Relaxed structures from a DFT study of Ge on Hf's site in HfZrO4 (Pc)

They can include metastable forms and reference structures, such as a clean host or a free molecule. Learned potentials proposed many of the starting structures, and made any amorphous part.

A periodic cell (GeHf23O96Zr24, charge -2), relaxed in DD-r2SCAN (20.5% exact exchange):
144
Lattice="-5.2573 -10.0683 5.0593 -5.2122 5.0342 -10.1186 5.2723 -5.0342 -10.1186" pbc="T T T"
Zr -0.104 -1.14 -17.643
O -1.542 -0.013 -16.571
O -1.355 -4.856 -16.428
O -0.648 -2.203 -15.859
Hf -2.399 -6.217 -15.163
Hf -2.414 -1.162 -15.154
Hf 0.222 -3.869 -15.149
O -3.784 -5.222 -13.919
O -1.161 -4.879 -13.91
O -3.859 -0.214 -13.922
O -1.325 0.12 -13.83
O -4.521 -7.904 -13.357
O -1.875 -7.22 -13.371
O -4.526 -2.88 -13.358
O -1.874 -2.233 -13.375
O 0.715 -2.904 -13.324
Zr 2.493 -3.854 -12.651
Zr -0.128 -1.135 -12.686
Zr -2.737 1.153 -12.668
Zr -2.763 -8.933 -12.621
Zr -5.36 -6.207 -12.639
Zr -0.119 -6.229 -12.633
Zr -2.738 -3.865 -12.64
O -3.751 -10.5 -11.523
O -1.288 -9.83 -11.363
O -3.98 -5.196 -11.38
O 1.261 -5.22 -11.372
O -1.36 -4.842 -11.372
O 3.885 -4.845 -11.393
O -3.979 -0.183 -11.374
O -1.357 0.211 -11.339
O -3.257 -7.85 -10.864
O -0.649 -7.183 -10.793
O -5.873 -7.015 -10.763
O 1.952 -2.863 -10.802
O -3.305 -2.842 -10.818
O -5.916 -2.161 -10.811
O -0.684 -2.171 -10.818
O -3.303 2.181 -10.808
Hf -2.427 -11.224 -10.118
Hf 0.217 -8.897 -10.115
Ge -4.998 -8.595 -10.092
Hf -2.409 -6.197 -10.109
Hf 2.838 -6.202 -10.117
Hf -5.042 -3.861 -10.123
Hf 0.201 -3.854 -10.126
Hf -2.41 -1.161 -10.112
Hf -5.028 1.189 -10.099
O -1.164 -9.89 -8.855
O -3.806 -5.209 -8.861
O 1.432 -5.242 -8.859
O -6.435 -4.818 -8.853
O -1.183 -4.832 -8.851
O 4.058 -4.835 -8.888
O -6.41 0.177 -8.858
O -3.732 -10.364 -8.759
O -3.794 -0.178 -8.849
O -1.179 0.188 -8.839
O 3.354 -7.241 -8.365
O -1.866 -12.267 -8.277
O -4.497 -7.864 -8.281
O 0.714 -7.911 -8.29
O -7.164 -7.174 -8.29
O -1.905 -7.203 -8.31
O -4.537 -2.87 -8.301
O 0.692 -2.873 -8.312
O -7.155 -2.152 -8.299
O -1.921 -2.154 -8.294
O -4.529 2.164 -8.275
Zr -0.138 -11.249 -7.577
Zr -2.778 -8.923 -7.598
Zr 2.496 -8.88 -7.58
Zr -5.396 -6.204 -7.587
Zr -0.15 -6.219 -7.586
Zr -8.001 -3.851 -7.591
Zr -2.766 -3.853 -7.584
Zr 2.469 -3.88 -7.589
Zr -5.377 -1.174 -7.584
Zr -0.137 -1.177 -7.587
Zr -2.763 1.196 -7.56
O -4.018 -10.251 -6.283
O 1.237 -10.259 -6.311
O -1.388 -9.883 -6.315
O -9.244 -5.22 -6.345
O -4.021 -5.218 -6.315
O 1.149 -5.194 -6.313
O -1.423 -4.855 -6.314
O -6.633 -4.835 -6.308
O -4.008 -0.208 -6.311
O -1.376 0.18 -6.317
O 1.911 -7.887 -5.777
O -5.935 -7.199 -5.763
O -0.711 -7.217 -5.755
O -3.326 -2.859 -5.757
O 1.944 -2.861 -5.753
O -8.566 -2.849 -5.779
O -5.941 -2.188 -5.77
O -0.704 -2.182 -5.776
O -0.694 -12.231 -5.74
O -3.323 -7.898 -5.747
O -3.27 2.088 -5.673
Hf 0.186 -13.938 -5.067
Hf 0.188 -8.9 -5.06
Hf -7.683 -6.205 -5.059
Hf -2.45 -6.213 -5.059
Hf -5.066 -3.868 -5.051
Hf 0.164 -3.865 -5.055
Hf -2.439 -1.166 -5.062
Hf -2.437 -11.237 -5.045
Hf -5.065 -8.893 -5.049
O -9.074 -5.191 -3.861
O -3.821 -10.254 -3.786
O -1.201 -9.875 -3.801
O -3.827 -5.227 -3.799
O -6.444 -4.86 -3.794
O -1.221 -4.84 -3.799
O -3.817 -0.219 -3.788
O -1.195 0.176 -3.81
O -7.161 -7.202 -3.254
O 0.701 -2.875 -3.256
O -1.921 -2.168 -3.257
O -1.931 -12.218 -3.21
O -4.55 -7.901 -3.233
O -1.93 -7.182 -3.233
O -4.543 -2.889 -3.239
Zr -2.777 -8.882 -2.527
Zr -5.394 -6.201 -2.518
Zr -0.153 -6.207 -2.527
Zr -2.767 -3.86 -2.528
Zr -0.146 -1.179 -2.539
O -4.022 -10.251 -1.256
O -1.409 -9.813 -1.263
O -3.987 -5.231 -1.256
O -1.383 -4.835 -1.255
O -3.336 -7.882 -0.698
O -5.955 -7.211 -0.721
O -3.328 -2.852 -0.722
O -0.705 -2.178 -0.731
Hf -2.452 -11.225 0
Hf -5.076 -8.89 0
Hf -2.439 -6.198 0.004
O -3.839 -10.244 1.252
O -3.819 -5.214 1.262
O -4.552 -7.903 1.807

A periodic cell (GeHf23O96Zr24, charge +1, net moment 1 μB), relaxed in r2SCAN:
144
Lattice="-5.2808 -10.1022 5.078 -5.2348 5.0511 -10.1561 5.2962 -5.0511 -10.1561" pbc="T T T"
Zr -0.105 -1.19 -17.781
O -1.379 -4.855 -16.482
O -1.364 0.211 -16.486
O -0.679 -2.179 -15.946
Hf -2.418 -6.227 -15.227
Hf 0.212 -3.869 -15.226
Hf -2.408 -1.168 -15.224
O -3.802 -5.245 -13.952
O -1.161 -4.866 -13.954
O -3.786 -0.185 -13.957
O -1.161 0.177 -13.952
O -4.555 -7.927 -13.414
O -1.908 -7.221 -13.415
O -4.52 -2.879 -13.423
O 0.738 -2.888 -13.408
O -1.9 -2.184 -13.425
Zr -2.761 -8.917 -12.706
Zr -5.418 -6.236 -12.678
Zr -0.126 -6.231 -12.68
Zr -2.759 -3.871 -12.68
Zr 2.529 -3.866 -12.683
Zr -0.116 -1.203 -12.678
Zr -2.741 1.178 -12.671
O -4.004 -10.298 -11.431
O -1.394 -9.897 -11.409
O -4.083 -5.225 -11.391
O 1.247 -5.235 -11.4
O -1.401 -4.868 -11.391
O 3.896 -4.87 -11.413
O -4.01 -0.194 -11.405
O -1.374 0.175 -11.408
O -3.396 -7.873 -10.885
O -0.713 -7.254 -10.872
O -3.323 -2.858 -10.858
O 1.951 -2.857 -10.868
O -5.974 -2.24 -10.897
O -0.684 -2.196 -10.856
O -3.325 2.194 -10.868
O -6.059 -7.281 -10.773
Hf -2.419 -11.286 -10.17
Hf 2.837 -6.228 -10.16
Hf -5.063 1.169 -10.154
Hf -5.044 -8.994 -10.136
Hf 0.191 -8.926 -10.146
Hf -2.426 -6.231 -10.134
Hf -5.05 -3.857 -10.119
Hf 0.209 -3.875 -10.137
Hf -2.43 -1.172 -10.144
Ge -7.488 -6.199 -9.918
O -3.808 -10.303 -8.905
O -1.172 -9.931 -8.879
O -3.772 -5.238 -8.864
O 1.474 -5.241 -8.874
O -6.383 -4.938 -8.879
O -1.149 -4.87 -8.865
O 4.085 -4.852 -8.893
O -3.815 -0.191 -8.881
O -6.444 0.19 -8.881
O -1.181 0.206 -8.891
O -1.893 -12.292 -8.36
O -4.535 -7.948 -8.354
O -7.178 -7.207 -8.351
O -7.161 -2.191 -8.363
O 0.714 -7.925 -8.34
O -1.892 -7.226 -8.341
O 3.351 -7.215 -8.346
O -4.551 -2.89 -8.328
O 0.755 -2.876 -8.326
O -1.92 -2.174 -8.343
O -4.558 2.173 -8.348
Zr 2.541 -3.858 -7.664
Zr -0.113 -11.308 -7.611
Zr -2.747 -8.931 -7.62
Zr 2.495 -8.914 -7.614
Zr -5.329 -6.263 -7.562
Zr -0.113 -6.225 -7.58
Zr -8 -3.878 -7.638
Zr -2.742 -3.866 -7.599
Zr -5.397 -1.172 -7.602
Zr -0.131 -1.165 -7.631
Zr -2.771 1.19 -7.609
O -4.01 -10.292 -6.359
O -9.277 -5.238 -6.399
O 1.243 -10.28 -6.325
O -1.378 -9.906 -6.315
O -4.016 -5.226 -6.309
O 1.261 -5.08 -6.314
O -6.64 -4.861 -6.338
O -1.395 -4.869 -6.307
O -4.061 -0.178 -6.322
O -1.48 0.159 -6.323
O -0.696 -12.297 -5.808
O -3.343 -7.893 -5.839
O 1.902 -7.861 -5.817
O -5.981 -7.263 -5.81
O -0.691 -7.227 -5.771
O -8.596 -2.864 -5.795
O -3.313 -2.848 -5.791
O 2.096 -2.512 -5.754
O -5.969 -2.185 -5.787
O -0.611 -2.196 -5.785
O -3.355 2.2 -5.791
Hf 0.199 -13.978 -5.103
Hf -2.438 -11.273 -5.086
Hf -5.062 -8.94 -5.082
Hf 0.19 -8.929 -5.065
Hf -7.701 -6.223 -5.087
Hf -2.452 -6.246 -5.052
Hf -5.073 -3.861 -5.069
Hf -2.452 -1.169 -5.06
Hf 0.147 -3.89 -5.007
O -3.814 -10.289 -3.853
O -1.185 -9.896 -3.753
O -9.099 -5.229 -3.845
O -3.818 -5.214 -3.8
O -6.457 -4.857 -3.816
O -1.187 -4.864 -3.798
O -3.803 -0.18 -3.804
O -1.141 0.155 -3.806
O -1.906 -12.279 -3.304
O -4.546 -7.888 -3.333
O -7.206 -7.208 -3.271
O -1.935 -7.219 -3.254
O -4.562 -2.861 -3.264
O -1.914 -2.191 -3.269
O 0.718 -2.899 -3.247
Zr -2.817 -8.94 -2.489
Zr -0.154 -6.258 -2.527
Zr -5.409 -6.232 -2.548
Zr -2.793 -3.863 -2.517
Zr -0.135 -1.211 -2.539
O -4.245 -10.082 -1.415
O -1.407 -4.873 -1.251
O -4.057 -5.222 -1.25
O -1.587 -10.069 -1.147
O -3.374 -7.858 -0.719
O -6.002 -7.25 -0.749
O -3.363 -2.853 -0.707
O -0.722 -2.197 -0.725
Hf -5.106 -8.918 -0.019
Hf -2.466 -6.218 0
O -3.675 -10.325 1.086
O -3.842 -5.251 1.277
O -4.559 -7.983 1.834

A periodic cell (GeHf23O96Zr24), relaxed in r2SCAN:
144
Lattice="-5.2808 -10.1022 5.078 -5.2348 5.0511 -10.1561 5.2962 -5.0511 -10.1561" pbc="T T T"
Zr -0.11 -1.193 -17.754
O -1.37 -4.848 -16.507
O -1.433 0.154 -16.464
O -0.667 -2.196 -15.923
Hf -2.415 -6.214 -15.242
Hf 0.227 -3.888 -15.239
Hf -2.413 -1.187 -15.182
O -3.794 -5.232 -13.965
O -1.162 -4.863 -13.978
O -3.737 -0.135 -13.949
O -1.125 0.183 -13.936
O -4.538 -7.925 -13.406
O -1.899 -7.228 -13.441
O 0.738 -2.898 -13.416
O -4.507 -2.848 -13.446
O -1.889 -2.171 -13.409
Zr -2.753 -8.91 -12.675
Zr -5.39 -6.231 -12.684
Zr -0.121 -6.23 -12.693
Zr -2.752 -3.875 -12.685
Zr 2.524 -3.879 -12.689
Zr -0.09 -1.199 -12.675
Zr -2.7 1.187 -12.664
O -4.034 -10.287 -11.395
O -1.39 -9.932 -11.402
O -4.018 -5.229 -11.415
O 1.259 -5.25 -11.386
O -1.375 -4.869 -11.431
O 3.886 -4.862 -11.392
O -3.997 -0.188 -11.411
O -1.368 0.173 -11.383
O -3.336 -7.902 -10.873
O -5.979 -7.257 -10.871
O -0.701 -7.259 -10.906
O -3.311 -2.864 -10.86
O 1.95 -2.856 -10.878
O -5.947 -2.176 -10.894
O -0.686 -2.208 -10.864
O -3.342 2.215 -10.896
Hf -2.424 -6.222 -10.154
Hf -5.07 -3.853 -10.16
Hf 0.211 -3.882 -10.151
Hf -5.048 1.179 -10.159
Hf -2.428 -11.285 -10.144
Hf -5.064 -8.921 -10.138
Hf 0.199 -8.916 -10.14
Hf 2.836 -6.221 -10.127
Hf -2.42 -1.189 -10.133
O -3.792 -10.294 -8.874
O -1.166 -9.94 -8.885
O -3.816 -5.247 -8.888
O -6.443 -4.851 -8.881
O -1.167 -4.862 -8.928
O 4.086 -4.857 -8.859
O -3.798 -0.176 -8.887
O -6.445 0.193 -8.927
O -1.156 0.179 -8.854
O 1.466 -5.25 -8.812
O -1.902 -7.26 -8.401
O -4.57 -2.862 -8.359
O 0.732 -2.861 -8.371
O -7.192 -2.158 -8.361
O -1.909 -12.288 -8.341
O -4.549 -7.931 -8.344
O 0.708 -7.926 -8.349
O -7.183 -7.211 -8.332
O 3.364 -7.23 -8.341
O -1.905 -2.169 -8.319
O -4.534 2.168 -8.337
Zr -0.13 -11.289 -7.601
Zr -2.754 -8.914 -7.612
Zr 2.478 -8.911 -7.635
Zr -5.404 -6.232 -7.606
Zr -0.172 -6.203 -7.563
Zr -2.788 -3.873 -7.617
Zr -8.032 -3.845 -7.599
Zr 2.455 -3.847 -7.552
Zr -5.405 -1.17 -7.628
Zr -0.111 -1.214 -7.589
Zr -2.749 1.164 -7.589
O -1.625 -5.074 -6.504
O -4.025 -10.295 -6.315
O 1.24 -10.265 -6.333
O -1.402 -9.93 -6.328
O -9.306 -5.225 -6.313
O -4.134 -5.218 -6.313
O -6.702 -4.866 -6.318
O -4.029 -0.198 -6.334
O -1.383 0.082 -6.3
O 0.999 -5.022 -6.231
O -0.707 -12.289 -5.764
O -3.36 -7.902 -5.813
O 1.895 -7.835 -5.841
O -5.997 -7.266 -5.793
O -0.736 -7.29 -5.796
O -3.353 -2.867 -5.787
O -8.621 -2.837 -5.792
O -5.988 -2.189 -5.817
O -3.327 2.178 -5.784
O 1.905 -2.851 -5.691
O -0.663 -2.397 -5.732
Hf 0.178 -13.976 -5.053
Hf -2.454 -11.281 -5.062
Hf -5.076 -8.931 -5.064
Hf 0.183 -8.923 -5.079
Hf -7.716 -6.226 -5.061
Hf -2.471 -6.223 -5.094
Hf -5.107 -3.863 -5.069
Hf -2.432 -1.239 -5.044
Ge 0.337 -3.74 -4.929
O -1.038 -4.782 -4.016
O -3.818 -10.276 -3.787
O -1.193 -9.895 -3.8
O -9.087 -5.233 -3.79
O -3.792 -5.208 -3.803
O -6.45 -4.875 -3.796
O -3.812 -0.205 -3.811
O -1.176 0.177 -3.789
O -4.537 -7.906 -3.276
O -7.19 -7.24 -3.261
O -4.563 -2.867 -3.265
O 0.701 -2.881 -3.298
O -1.953 -12.264 -3.227
O -1.909 -7.154 -3.247
O -1.93 -2.149 -3.22
Zr -0.113 -6.179 -2.602
Zr -2.766 -8.884 -2.531
Zr -5.41 -6.232 -2.525
Zr -2.781 -3.842 -2.538
Zr -0.138 -1.173 -2.507
O -1.406 -9.902 -1.25
O -4.042 -5.231 -1.253
O -1.388 -4.851 -1.333
O -4.034 -10.29 -1.241
O -3.354 -7.905 -0.71
O -5.996 -7.281 -0.733
O -3.347 -2.86 -0.708
O -0.721 -2.188 -0.696
Hf -2.451 -11.247 0.024
Hf -5.088 -8.936 0.018
Hf -2.444 -6.215 -0.03
O -3.835 -10.283 1.289
O -3.838 -5.247 1.263
O -4.588 -7.934 1.819

A periodic cell (GeHf23O96Zr24, charge -2), relaxed in r2SCAN:
144
Lattice="-5.2808 -10.1022 5.078 -5.2348 5.0511 -10.1561 5.2962 -5.0511 -10.1561" pbc="T T T"
Zr -0.102 -1.143 -17.714
O -1.54 -0.002 -16.623
O -1.363 -4.871 -16.486
O -0.651 -2.21 -15.916
Hf -2.407 -6.238 -15.222
Hf 0.225 -3.881 -15.209
Hf -2.424 -1.167 -15.214
O -3.795 -5.242 -13.97
O -1.161 -4.89 -13.962
O -3.868 -0.217 -13.973
O -1.318 0.129 -13.89
O -4.544 -7.933 -13.41
O -1.886 -7.242 -13.422
O -4.549 -2.892 -13.408
O 0.715 -2.914 -13.375
O -1.888 -2.233 -13.423
Zr -2.773 -8.96 -12.671
Zr -5.384 -6.231 -12.687
Zr -0.118 -6.249 -12.683
Zr -2.749 -3.878 -12.689
Zr 2.505 -3.867 -12.7
Zr -0.126 -1.139 -12.735
Zr -2.748 1.158 -12.718
O -3.778 -10.53 -11.556
O -1.297 -9.863 -11.402
O -4.003 -5.214 -11.418
O 1.264 -5.238 -11.41
O -1.37 -4.858 -11.411
O 3.899 -4.861 -11.432
O -3.998 -0.183 -11.412
O -1.364 0.212 -11.381
O -3.267 -7.873 -10.909
O -3.32 -2.849 -10.856
O -0.687 -2.181 -10.856
O -0.65 -7.209 -10.832
O -5.912 -7.053 -10.813
O 1.959 -2.869 -10.841
O -5.941 -2.17 -10.848
O -3.317 2.192 -10.846
Hf -2.435 -11.26 -10.16
Hf 0.219 -8.926 -10.155
Hf 2.852 -6.223 -10.157
Hf -5.064 -3.874 -10.163
Hf 0.203 -3.867 -10.165
Hf -2.419 -1.165 -10.153
Ge -5.026 -8.645 -10.122
Hf -2.419 -6.22 -10.15
Hf -5.049 1.193 -10.139
O -1.166 -9.92 -8.889
O 1.444 -5.262 -8.891
O -3.819 -5.231 -8.893
O -6.46 -4.833 -8.886
O -1.183 -4.846 -8.883
O 4.082 -4.849 -8.92
O -3.806 -0.181 -8.882
O -6.434 0.181 -8.89
O -1.18 0.192 -8.873
O -3.748 -10.397 -8.797
O 3.364 -7.261 -8.394
O -1.881 -12.304 -8.308
O -4.521 -7.896 -8.291
O 0.713 -7.941 -8.322
O -7.198 -7.197 -8.324
O -1.916 -7.226 -8.342
O -4.56 -2.882 -8.332
O 0.692 -2.886 -8.342
O -7.19 -2.157 -8.33
O -1.933 -2.159 -8.327
O -4.554 2.17 -8.307
Zr -0.137 -11.286 -7.608
Zr -2.788 -8.952 -7.626
Zr 2.508 -8.911 -7.611
Zr -5.42 -6.223 -7.615
Zr -0.149 -6.24 -7.618
Zr -8.036 -3.864 -7.622
Zr -2.776 -3.867 -7.615
Zr 2.482 -3.892 -7.619
Zr -5.399 -1.178 -7.615
Zr -0.136 -1.181 -7.618
Zr -2.774 1.2 -7.591
O -9.288 -5.238 -6.365
O -4.037 -10.288 -6.305
O 1.239 -10.295 -6.332
O -1.395 -9.915 -6.335
O -4.039 -5.237 -6.334
O 1.157 -5.215 -6.333
O -6.665 -4.851 -6.329
O -1.43 -4.87 -6.334
O -4.028 -0.209 -6.331
O -1.384 0.181 -6.338
O -0.698 -12.276 -5.762
O -3.334 -7.924 -5.759
O 1.92 -7.912 -5.795
O -5.962 -7.225 -5.779
O -0.713 -7.244 -5.775
O -8.604 -2.856 -5.798
O -3.34 -2.866 -5.776
O 1.95 -2.869 -5.773
O -5.966 -2.197 -5.79
O -0.707 -2.192 -5.795
O -3.285 2.1 -5.694
Hf 0.188 -13.985 -5.089
Hf -2.446 -11.275 -5.067
Hf -5.085 -8.923 -5.07
Hf 0.191 -8.931 -5.081
Hf -7.716 -6.225 -5.079
Hf -2.458 -6.234 -5.079
Hf -5.086 -3.88 -5.072
Hf 0.167 -3.878 -5.077
Hf -2.448 -1.17 -5.083
O -9.111 -5.211 -3.874
O -3.834 -10.292 -3.801
O -1.202 -9.907 -3.815
O -3.838 -5.248 -3.812
O -6.467 -4.873 -3.808
O -1.22 -4.854 -3.812
O -3.83 -0.221 -3.801
O -1.196 0.18 -3.825
O -7.199 -7.221 -3.263
O -4.566 -2.901 -3.252
O 0.7 -2.887 -3.268
O -1.933 -2.173 -3.269
O -1.944 -12.259 -3.228
O -4.575 -7.932 -3.244
O -1.941 -7.203 -3.244
Zr -0.146 -1.183 -2.551
Zr -2.788 -8.913 -2.541
Zr -5.416 -6.222 -2.53
Zr -0.151 -6.228 -2.538
Zr -2.778 -3.873 -2.54
O -4.043 -10.287 -1.258
O -1.419 -9.845 -1.263
O -4.008 -5.249 -1.257
O -1.392 -4.85 -1.256
O -3.351 -7.906 -0.699
O -5.982 -7.237 -0.721
O -3.343 -2.859 -0.722
O -0.707 -2.188 -0.73
Hf -2.462 -11.264 -0.004
Hf -5.097 -8.92 -0.003
Hf -2.449 -6.219 0.001
O -3.852 -10.282 1.257
O -3.832 -5.234 1.267
O -4.577 -7.932 1.812
